Relaxed structures: Cmc21 BaMgF4(010) on P63/mmc InGaO3(11-20)

3 cells of BaMgF4(010) on 1 of InGaO3(11-20), with [001] along [1-100]; the film is strained by −0.2% and −2.4% in the plane and +1.1% along its normal. The learned potential PET-MAD placed the film on the substrate, for up to three pairs of terminations. DFT then relaxed up to 6 Å on each side of the interface, with the rest of the substrate held and the rest of the film rigid, and the same atoms of each slab alone.

The interface (18 Ba, 72 F, 22 Ga, 22 In, 18 Mg and 66 O atoms), relaxed in r2SCAN+rVV10:
218
Lattice="5.753 0 0 0 12.0271 0 0 0 51.84" pbc="T T F"
O 3.847 4.84 6.524
O 1.907 10.853 6.528
O 4.141 1.071 6.572
O 0.245 3.335 6.631
O 1.613 7.084 6.572
O 5.511 9.346 6.63
In 0.028 5.654 6.729
In 5.726 11.667 6.729
Ga 4.187 2.96 6.805
Ga 1.568 8.974 6.805
In 2.872 0.064 8.148
In 2.881 6.08 8.147
O 0.965 1.006 8.169
O 4.788 7.021 8.168
O 2.98 2.9 8.273
Ga 1.085 2.981 8.26
O 2.774 8.911 8.273
Ga 4.669 8.995 8.259
O 1.109 4.961 8.433
O 4.646 10.973 8.433
In 5.741 0.053 9.939
O 3.823 1.057 9.943
O 0.05 2.939 9.894
O 3.876 4.973 9.889
In 0.012 6.068 9.939
O 1.93 7.071 9.943
O 5.703 8.95 9.893
O 1.877 10.986 9.889
Ga 3.882 3.018 9.955
Ga 1.872 9.032 9.955
In 2.877 0 11.576
O 0.959 1.052 11.576
Ga 0.959 3.007 11.576
O 2.877 3.007 11.576
O 0.959 4.962 11.576
In 2.877 6.014 11.576
O 4.794 7.065 11.576
O 2.877 9.02 11.576
Ga 4.794 9.02 11.576
O 4.794 10.976 11.576
In 0 0 13.237
O 3.835 1.052 13.237
O 0 3.007 13.237
Ga 3.835 3.007 13.237
O 3.835 4.962 13.237
In 0 6.014 13.237
O 1.918 7.065 13.237
O 0 9.02 13.237
Ga 1.918 9.02 13.237
O 1.918 10.976 13.237
In 2.877 0 14.898
O 0.959 1.052 14.898
Ga 0.959 3.007 14.898
O 2.877 3.007 14.898
O 0.959 4.962 14.898
In 2.877 6.014 14.898
O 4.794 7.065 14.898
O 2.877 9.02 14.898
Ga 4.794 9.02 14.898
O 4.794 10.976 14.898
In 0 0 16.559
O 3.835 1.052 16.559
O 0 3.007 16.559
Ga 3.835 3.007 16.559
O 3.835 4.962 16.559
In 0 6.014 16.559
O 1.918 7.065 16.559
O 0 9.02 16.559
Ga 1.918 9.02 16.559
O 1.918 10.976 16.559
In 2.877 0 18.219
O 0.959 1.052 18.219
Ga 0.959 3.007 18.219
O 2.877 3.007 18.219
O 0.959 4.962 18.219
In 2.877 6.014 18.219
O 4.794 7.065 18.219
O 2.877 9.02 18.219
Ga 4.794 9.02 18.219
O 4.794 10.976 18.219
Ga 1.862 9.009 19.807
O 1.916 10.964 19.83
O 3.866 1.051 19.912
Ga 3.872 2.998 19.873
O 0.05 3.082 19.899
O 3.814 4.96 19.869
In 5.738 5.952 19.877
O 1.867 7.05 19.897
O 5.693 9.08 19.907
In 0.008 11.986 19.864
O 1.091 1.022 21.38
O 4.661 7.058 21.424
Ga 1.078 3.004 21.533
Ga 4.634 9.05 21.497
O 2.769 9.117 21.457
O 2.973 3.116 21.557
In 2.853 5.934 21.64
O 4.78 11.042 21.642
In 2.878 11.99 21.638
O 0.93 5.001 21.681
Ga 1.48 9.093 22.86
In 5.751 0.334 23.125
O 0.177 2.626 23.082
Ga 4.139 3.054 23.133
In 5.7 6.336 23.132
O 1.87 7.262 23.178
O 5.424 8.817 23.169
O 1.687 10.916 23.165
O 4.013 4.954 23.321
O 3.743 1.179 23.379
F 5.214 11.432 25.081
F 5.169 6.873 25.169
F 4.719 3.143 25.307
Ba 3.774 9.175 25.341
F 1.898 3.168 25.541
F 2.113 10.961 25.936
F 2.105 7.373 25.951
Ba 3.32 1.124 26.165
Ba 3.329 5.171 26.178
Mg 0.385 3.149 26.719
F 0.452 1.144 26.846
F 0.183 9.165 26.785
Mg 0.442 11.142 26.829
F 0.458 5.155 26.891
Mg 0.443 7.191 26.866
F 4.418 7.146 27.726
F 4.416 11.184 27.7
F 4.48 3.15 27.822
F 1.583 3.136 28.319
F 1.441 7.172 28.513
F 1.439 11.17 28.494
F 3.247 1.132 29.203
F 3.236 5.166 29.193
Mg 3.277 7.199 29.329
F 3.257 9.168 29.301
Mg 3.278 11.134 29.321
Mg 3.28 3.148 29.356
Ba 0.58 1.14 30.213
Ba 0.58 5.161 30.211
Ba 0.585 9.168 30.25
F 4.768 3.151 30.562
F 4.768 7.16 30.562
F 4.768 11.169 30.562
F 2.115 3.153 30.93
F 2.115 7.162 30.93
F 2.115 11.171 30.93
F 4.992 1.145 32.48
F 4.992 5.154 32.48
F 4.992 9.163 32.48
F 1.892 1.145 32.848
F 1.892 5.154 32.848
F 1.892 9.163 32.848
Ba 3.454 3.15 33.206
Ba 3.454 7.159 33.206
Ba 3.454 11.168 33.206
Mg 0.397 1.146 34.05
Mg 0.397 5.155 34.05
Mg 0.397 9.164 34.05
F 0.368 3.15 34.171
F 0.368 7.16 34.171
F 0.368 11.168 34.171
F 4.401 1.148 34.984
F 4.401 5.157 34.984
F 4.401 9.166 34.984
F 1.524 1.147 35.624
F 1.524 5.156 35.624
F 1.524 9.165 35.624
F 3.245 3.152 36.439
F 3.245 7.161 36.439
F 3.245 11.17 36.439
Mg 3.273 1.148 36.56
Mg 3.273 5.157 36.56
Mg 3.273 9.166 36.56
Ba 0.578 3.152 37.403
Ba 0.578 7.161 37.403
Ba 0.578 11.17 37.403
F 4.768 1.146 37.762
F 4.768 5.155 37.762
F 4.768 9.164 37.762
F 2.115 1.149 38.129
F 2.115 5.157 38.129
F 2.115 9.167 38.129
F 4.992 3.15 39.679
F 4.992 7.159 39.679
F 4.992 11.168 39.679
F 1.892 3.149 40.048
F 1.892 7.158 40.048
F 1.892 11.167 40.048
Ba 3.454 1.146 40.406
Ba 3.454 5.155 40.406
Ba 3.454 9.164 40.406
Mg 0.402 3.149 41.247
Mg 0.402 7.158 41.247
Mg 0.402 11.167 41.247
F 0.372 1.144 41.381
F 0.372 5.153 41.381
F 0.372 9.162 41.381
F 4.439 3.151 42.238
F 4.439 7.16 42.238
F 4.439 11.169 42.238
F 1.599 3.148 42.77
F 1.599 7.157 42.77
F 1.599 11.166 42.77
F 3.276 1.145 43.694
F 3.276 5.154 43.694
F 3.276 9.163 43.694
Mg 3.299 3.15 43.868
Mg 3.299 7.159 43.868
Mg 3.299 11.168 43.868
Ba 0.573 1.146 44.441
Ba 0.573 5.155 44.441
Ba 0.573 9.164 44.441
F 4.854 3.15 44.978
F 4.854 7.159 44.978
F 4.854 11.168 44.978
F 2.003 3.152 45.309
F 2.003 7.161 45.309
F 2.003 11.17 45.309

The strained slab of Cmc21 BaMgF4(010) alone (18 Ba, 72 F and 18 Mg atoms), relaxed in r2SCAN+rVV10:
108
Lattice="5.753 0 0 0 12.0271 0 0 0 33.6" pbc="T T F"
F 4.857 3.155 6.802
F 4.857 7.164 6.802
F 4.857 11.173 6.802
F 1.968 3.155 7.122
F 1.968 7.164 7.122
F 1.968 11.173 7.122
Ba 3.439 1.15 7.669
Ba 3.439 5.159 7.669
Ba 3.439 9.168 7.669
Mg 0.411 3.155 8.227
Mg 0.411 7.164 8.227
Mg 0.411 11.173 8.227
F 0.397 1.15 8.413
F 0.397 5.159 8.413
F 0.397 9.168 8.413
F 4.479 3.155 9.344
F 4.479 7.163 9.344
F 4.479 11.173 9.344
F 1.561 3.154 9.859
F 1.561 7.163 9.859
F 1.561 11.172 9.859
F 3.243 1.15 10.715
F 3.243 5.159 10.715
F 3.243 9.168 10.715
Mg 3.271 3.154 10.86
Mg 3.271 7.163 10.86
Mg 3.271 11.172 10.86
Ba 0.561 1.149 11.667
Ba 0.561 5.158 11.667
Ba 0.561 9.168 11.667
F 4.761 3.153 12.057
F 4.761 7.162 12.057
F 4.761 11.171 12.057
F 2.108 3.155 12.424
F 2.108 7.165 12.424
F 2.108 11.174 12.424
F 4.986 1.147 13.974
F 4.986 5.157 13.974
F 4.986 9.165 13.974
F 1.886 1.147 14.343
F 1.886 5.156 14.343
F 1.886 9.165 14.343
Ba 3.448 3.153 14.7
Ba 3.448 7.162 14.7
Ba 3.448 11.171 14.7
Mg 0.39 1.149 15.544
Mg 0.39 5.157 15.544
Mg 0.39 9.167 15.544
F 0.361 3.153 15.665
F 0.361 7.162 15.665
F 0.361 11.171 15.665
F 4.394 1.151 16.479
F 4.394 5.16 16.479
F 4.394 9.169 16.479
F 1.517 1.149 17.119
F 1.517 5.158 17.119
F 1.517 9.167 17.119
F 3.238 3.155 17.934
F 3.238 7.164 17.934
F 3.238 11.173 17.934
Mg 3.266 1.151 18.054
Mg 3.266 5.16 18.054
Mg 3.266 9.169 18.054
Ba 0.571 3.155 18.897
Ba 0.571 7.164 18.897
Ba 0.571 11.173 18.897
F 4.761 1.149 19.257
F 4.761 5.158 19.257
F 4.761 9.167 19.257
F 2.108 1.151 19.624
F 2.108 5.16 19.624
F 2.108 9.169 19.624
F 4.986 3.152 21.174
F 4.986 7.161 21.174
F 4.986 11.17 21.174
F 1.886 3.152 21.543
F 1.886 7.161 21.543
F 1.886 11.17 21.543
Ba 3.448 1.148 21.9
Ba 3.448 5.157 21.9
Ba 3.448 9.166 21.9
Mg 0.395 3.152 22.742
Mg 0.395 7.161 22.742
Mg 0.395 11.17 22.742
F 0.365 1.147 22.876
F 0.365 5.156 22.876
F 0.365 9.165 22.876
F 4.432 3.153 23.733
F 4.432 7.162 23.733
F 4.432 11.171 23.733
F 1.593 3.15 24.264
F 1.593 7.16 24.264
F 1.593 11.168 24.264
F 3.269 1.147 25.189
F 3.269 5.157 25.189
F 3.269 9.166 25.189
Mg 3.293 3.152 25.362
Mg 3.293 7.162 25.362
Mg 3.293 11.171 25.362
Ba 0.566 1.149 25.936
Ba 0.566 5.158 25.936
Ba 0.566 9.167 25.936
F 4.847 3.152 26.472
F 4.847 7.161 26.472
F 4.847 11.17 26.472
F 1.997 3.155 26.803
F 1.997 7.164 26.803
F 1.997 11.173 26.803
